Relaxed structures: Pnma Sr3SiO(100) on F-43m GaAs(110)

1 cell of Sr3SiO(100) on 3 of GaAs(110), with [001] along [1-1-2]; the film is strained by −2.7% and −2.8% in the plane and +2.0% along its normal. The learned potential PET-MAD placed the film on the substrate, for up to three pairs of terminations. DFT then relaxed up to 6 Å on each side of the interface, with the rest of the substrate held and the rest of the film rigid, and the same atoms of each slab alone.

The interface (36 As, 36 Ga, 14 O, 14 Si and 42 Sr atoms), relaxed in r2SCAN+rVV10:
142
Lattice="3.9949 5.6497 0 -7.9899 5.6497 0 0 0 64" pbc="T T F"
As -0.008 1.229 7.595
As -4.003 6.878 7.595
As -0.008 6.878 7.595
Ga -2.005 2.421 8.264
Ga -6 8.071 8.264
Ga -2.005 8.071 8.264
Ga -0.001 0.015 9.748
Ga -3.996 5.665 9.748
Ga -0.001 5.665 9.748
As -5.995 4.246 9.848
As -2 4.246 9.848
As 1.995 4.246 9.848
As -0.001 1.387 11.814
Ga -1.998 2.811 11.846
As -3.996 7.037 11.814
As -0.001 7.037 11.814
Ga -5.993 8.46 11.846
Ga -1.998 8.46 11.846
Ga 0 0 13.828
As -5.992 4.237 13.828
As -1.998 4.237 13.828
As 1.998 4.237 13.828
Ga -3.995 5.65 13.828
Ga 0 5.65 13.828
As 0 1.412 15.825
Ga -1.998 2.825 15.825
Ga 1.998 2.825 15.825
As -3.995 7.062 15.825
As 0 7.062 15.825
Ga -1.998 8.475 15.825
Ga 0 0 17.823
As -5.992 4.237 17.823
As -1.998 4.237 17.823
As 1.998 4.237 17.823
Ga -3.995 5.65 17.823
Ga 0 5.65 17.823
As 0 1.412 19.82
Ga -1.998 2.825 19.82
Ga 1.998 2.825 19.82
As -3.995 7.062 19.82
As 0 7.062 19.82
Ga -1.998 8.475 19.82
Ga 0 0 21.817
As -5.992 4.237 21.817
As -1.998 4.237 21.817
As 1.998 4.237 21.817
Ga -3.995 5.65 21.817
Ga 0 5.65 21.817
As 0 1.412 23.815
Ga -1.998 2.825 23.815
Ga 1.998 2.825 23.815
As -3.995 7.062 23.815
As 0 7.062 23.815
Ga -1.998 8.475 23.815
Ga -4.016 11.261 25.744
As -5.974 4.249 25.818
As -1.984 4.234 25.836
As 1.946 4.26 25.78
Ga -3.957 5.632 25.765
Ga -0.034 5.754 25.943
As -0.106 1.517 27.642
As -3.917 7.138 27.706
Ga -6.01 8.429 27.704
Ga -1.85 8.481 27.818
Ga -2.159 2.874 27.883
As 0 6.936 28.136
Ga -4.151 10.945 29.062
Ga -3.864 5.436 29.384
As -6.03 4.411 29.837
As 2.083 3.826 29.852
As -2.066 3.994 30.112
Ga 0.168 5.045 30.869
Sr -0.833 8.146 31.904
Sr -4.43 10.567 32.194
Sr -5.093 5.998 32.809
Sr -1.46 2.707 33.128
Si 0.549 5.585 33.206
O 0.586 1.144 33.427
O -3.599 4.066 33.427
Si -3.338 8.381 33.881
Sr 1.556 2.905 34.933
Sr -2.281 5.57 34.963
Sr -0.565 8.755 35.419
Sr -3.971 11.239 35.489
Si -1.369 2.794 36.754
O 2.56 4.149 37.007
Sr 0.776 5.847 37.006
O -1.42 6.944 37.032
Sr -3.633 8.074 37.063
Si -5.422 5.528 37.298
Sr 1.237 2.751 38.641
Sr -2.284 5.245 38.642
Sr 3.705 5.245 39.004
Sr -0.761 8.399 39.007
Si 0.558 5.517 40.476
O 0.582 1.32 40.635
O -3.417 4.145 40.634
Sr -5.187 5.872 40.567
Sr -1.64 2.418 40.703
Si -3.39 8.422 40.794
Sr 1.452 3.04 42.263
Sr -2.074 5.535 42.266
Sr -0.548 8.694 42.631
Sr -4.068 11.185 42.629
Si -1.392 2.773 44.096
Sr -3.637 8.067 44.194
O 2.576 4.145 44.258
Sr 0.805 5.874 44.323
O -1.416 6.97 44.259
Si -5.437 5.519 44.418
Sr 1.237 2.751 45.889
Sr -2.284 5.245 45.89
Sr 3.705 5.245 46.252
Sr -0.761 8.399 46.255
Si 0.558 5.517 47.724
Sr -5.187 5.872 47.815
O 0.582 1.32 47.883
O -3.417 4.145 47.882
Sr -1.64 2.418 47.951
Si -3.39 8.422 48.041
Sr 1.452 3.04 49.511
Sr -2.074 5.535 49.514
Sr -0.548 8.694 49.879
Sr -4.068 11.185 49.877
Si -1.402 2.753 51.261
O 2.574 4.158 51.484
Sr 0.798 5.858 51.514
O -1.397 6.968 51.484
Sr -3.609 8.104 51.534
Si -5.465 5.477 51.684
Sr 1.236 2.677 53.054
Sr -2.35 5.216 53.056
Sr 3.602 5.337 53.558
Sr -0.627 8.329 53.557
Si 0.541 5.493 54.799
Si -3.503 8.249 54.918
O 0.636 1.507 55.157
O -3.253 4.259 55.159
Sr -5.42 5.544 55.211
Sr -1.645 2.407 55.538
Sr 1.866 3.225 56.417
Sr -2.041 5.989 56.418

The strained slab of Pnma Sr3SiO(100) alone (14 O, 14 Si and 42 Sr atoms), relaxed in r2SCAN+rVV10:
70
Lattice="3.9949 5.6497 0 -7.9899 5.6497 0 0 0 38.4" pbc="T T F"
Sr 3.245 5.115 7.023
Sr -0.805 7.979 7.023
Sr -5.237 5.89 8.068
O 0.472 1.166 8.322
Sr -1.429 2.801 8.303
O -3.604 4.048 8.323
Si 0.647 5.736 8.545
Si -3.386 8.508 8.615
Sr 1.528 2.974 9.923
Sr -2.251 5.646 9.924
Sr 3.856 5.655 10.394
Sr -0.499 8.735 10.395
Si -1.387 2.859 11.76
Sr 0.743 5.871 11.941
O 2.55 4.171 11.972
O -1.464 7.009 11.973
Sr -3.639 8.15 11.964
Si -5.446 5.594 12.123
Sr 1.216 2.805 13.582
Sr -2.305 5.298 13.583
Sr 3.684 5.299 13.945
Sr -0.782 8.452 13.948
Si 0.537 5.57 15.416
Sr -5.208 5.925 15.508
O 0.561 1.373 15.575
Sr -1.66 2.471 15.644
O -3.438 4.198 15.575
Si -3.41 8.475 15.734
Sr 1.431 3.094 17.204
Sr -2.095 5.588 17.207
Sr 3.901 5.589 17.57
Sr -0.568 8.747 17.572
Si -1.413 2.826 19.037
Sr -3.658 8.12 19.134
O 2.556 4.198 19.199
O -1.436 7.023 19.2
Sr 0.784 5.927 19.264
Si -5.458 5.572 19.359
Sr 1.216 2.805 20.829
Sr -2.305 5.298 20.831
Sr 3.684 5.299 21.193
Sr -0.782 8.452 21.196
Si 0.537 5.57 22.665
O 0.561 1.373 22.823
O -3.438 4.198 22.823
Sr -5.208 5.925 22.756
Sr -1.66 2.471 22.892
Si -3.41 8.475 22.982
Sr 1.431 3.094 24.452
Sr -2.095 5.588 24.455
Sr 3.901 5.589 24.818
Sr -0.568 8.747 24.82
Si -1.422 2.806 26.202
O 2.553 4.211 26.425
O -1.418 7.021 26.425
Sr 0.777 5.912 26.455
Sr -3.629 8.157 26.475
Si -5.486 5.53 26.625
Sr 1.215 2.73 27.995
Sr -2.37 5.269 27.997
Sr 3.581 5.39 28.499
Sr -0.648 8.382 28.498
Si 0.52 5.546 29.74
Si -3.524 8.302 29.859
O 0.615 1.56 30.098
O -3.274 4.312 30.1
Sr -5.441 5.597 30.151
Sr -1.666 2.46 30.479
Sr 1.845 3.278 31.358
Sr -2.062 6.042 31.359
